Relaxed structures from a DFT study of interstitial F next to interstitial F in SiC (P63mc)

They can include metastable forms and reference structures, such as a clean host or a free molecule. Learned potentials proposed many of the starting structures, and made any amorphous part.

A periodic cell (C80F2Si80, charge -2), relaxed in r2SCAN:
162
Lattice="-6.1558 10.6621 0 7.6947 -2.6655 -10.0771 -12.3115 -5.3311 0" pbc="T T T"
Si -7.692 -2.665 -10.072
Si -4.621 -2.67 -10.075
Si 1.537 -2.666 -10.064
Si 4.614 -2.661 -10.076
Si -9.228 0.004 -10.068
Si -6.157 -0.002 -10.071
Si -3.083 -0.004 -10.072
Si 0.003 -0.002 -10.072
Si 3.078 0 -10.073
Si -4.62 2.668 -10.071
Si -1.54 2.663 -10.071
Si 1.544 2.667 -10.072
Si -3.078 5.336 -10.071
Si 0.004 5.328 -10.074
C -3.153 -5.29 -8.314
C -1.533 -2.566 -8.252
C -10.856 2.609 -8.257
C -6.174 -5.329 -8.195
C -7.695 -2.665 -8.185
C -4.627 -2.66 -8.192
C 1.537 -2.661 -8.184
C 4.599 -2.664 -8.189
C -9.232 -0.001 -8.187
C -6.15 -0.013 -8.185
C -3.086 0.008 -8.186
C 0.01 0.018 -8.185
C 3.073 0.003 -8.186
C -7.623 2.616 -8.249
C -4.596 2.656 -8.185
C -1.536 2.661 -8.184
C 1.542 2.67 -8.185
C -6.075 5.295 -8.246
C -3.059 5.333 -8.185
C -0.004 5.312 -8.187
Si -4.609 -6.243 -7.575
Si -6.153 -3.559 -7.558
Si -3.055 -3.554 -7.573
Si -7.7 -0.885 -7.558
Si -4.621 -0.901 -7.558
Si -1.538 -0.866 -7.575
Si 1.537 -0.892 -7.556
Si 4.616 -0.883 -7.56
Si -9.232 1.81 -7.55
Si -6.144 1.768 -7.572
Si -3.077 1.773 -7.558
Si 0.007 1.783 -7.558
Si 3.079 1.779 -7.559
Si -7.704 4.447 -7.562
Si -4.602 4.437 -7.571
Si -1.535 4.437 -7.559
Si 1.549 4.448 -7.558
Si -3.089 7.114 -7.557
Si -0.021 7.095 -7.579
Si -0.03 -3.571 -7.548
F -1.536 -4.422 -6.919
F -9.25 3.54 -6.92
C -7.708 -6.215 -5.661
C -9.239 -3.55 -5.664
C -6.176 -3.547 -5.657
C -10.778 -0.903 -5.66
C -7.696 -0.896 -5.659
C -4.626 -0.886 -5.66
C -1.542 -0.881 -5.669
C 1.542 -0.876 -5.66
C -12.315 1.773 -5.673
C -6.148 1.766 -5.665
C -3.079 1.775 -5.664
C -0.004 1.775 -5.664
C -4.597 4.443 -5.663
C -1.535 4.44 -5.665
C -3.066 7.113 -5.659
C -3.143 -3.513 -5.619
C -9.238 1.696 -5.609
C -7.627 4.404 -5.568
C -10.842 4.474 -5.621
C -6.087 7.153 -5.608
Si -6.182 -5.315 -5.017
Si -7.7 -2.663 -5.04
Si -4.646 -2.654 -5.015
Si -1.542 -2.662 -5.032
Si -9.237 -0.034 -5.011
Si -6.158 0.001 -5.044
Si -3.083 -0.004 -5.045
Si -0.005 -0.003 -5.045
Si 3.074 0.006 -5.042
Si -7.688 2.636 -5.004
Si -13.842 2.668 -5.045
Si -10.776 2.664 -5.033
Si -4.62 2.667 -5.045
Si -1.543 2.664 -5.047
Si 1.532 2.66 -5.04
Si -9.24 5.333 -5.018
Si -6.124 5.342 -5.003
Si -3.071 5.333 -5.043
Si 0.002 5.333 -5.049
Si -4.586 8.017 -5.014
C -9.233 -5.33 -3.156
C -10.778 -2.67 -3.154
C -7.698 -2.665 -3.152
C -12.313 0.002 -3.164
C -6.158 -0.001 -3.153
C -3.084 -0.003 -3.154
C -0.006 -0.004 -3.157
C -13.845 2.667 -3.153
C -4.619 2.666 -3.151
C -1.547 2.664 -3.164
C -3.074 5.333 -3.15
C -4.631 -2.66 -3.128
C -9.236 -0.017 -3.129
C -7.692 2.649 -3.117
C -10.776 2.664 -3.14
C -12.323 5.337 -3.132
C -9.237 5.331 -3.124
C -6.137 5.338 -3.115
C -7.697 7.998 -3.14
C -4.599 8.005 -3.132
Si -10.776 -4.45 -2.522
Si -7.698 -4.439 -2.516
Si -12.322 -1.774 -2.536
Si -9.234 -1.784 -2.509
Si -6.16 -1.772 -2.511
Si -3.081 -1.778 -2.514
Si -13.847 0.89 -2.521
Si -10.776 0.885 -2.52
Si -7.693 0.88 -2.507
Si -4.621 0.888 -2.52
Si -1.545 0.889 -2.528
Si -9.233 3.548 -2.51
Si -15.38 3.556 -2.513
Si -12.311 3.557 -2.513
Si -6.155 3.554 -2.508
Si -3.08 3.555 -2.522
Si -10.778 6.222 -2.506
Si -7.691 6.218 -2.511
Si -4.605 6.226 -2.502
Si -6.152 8.879 -2.52
C -12.333 -1.767 -0.663
C -10.776 -4.455 -0.642
C -9.228 -1.777 -0.631
C -6.15 -1.769 -0.63
C -13.851 0.89 -0.629
C -10.783 0.89 -0.635
C -7.686 0.89 -0.626
C -4.619 0.89 -0.626
C -1.549 0.893 -0.643
C -15.383 3.547 -0.633
C -12.312 3.555 -0.62
C -9.235 3.55 -0.614
C -6.153 3.556 -0.615
C -3.083 3.556 -0.629
C -13.845 6.219 -0.643
C -10.772 6.222 -0.613
C -7.694 6.216 -0.616
C -4.61 6.222 -0.614
C -9.23 8.887 -0.62
C -6.154 8.871 -0.637
Si -10.794 -2.658 -0.04
Si -7.682 -2.673 -0.005
Si -9.234 0.014 -0.013
Si -0.016 -0.012 -0.019
Si -1.541 2.668 -0.001
Si -15.376 5.324 -0.009
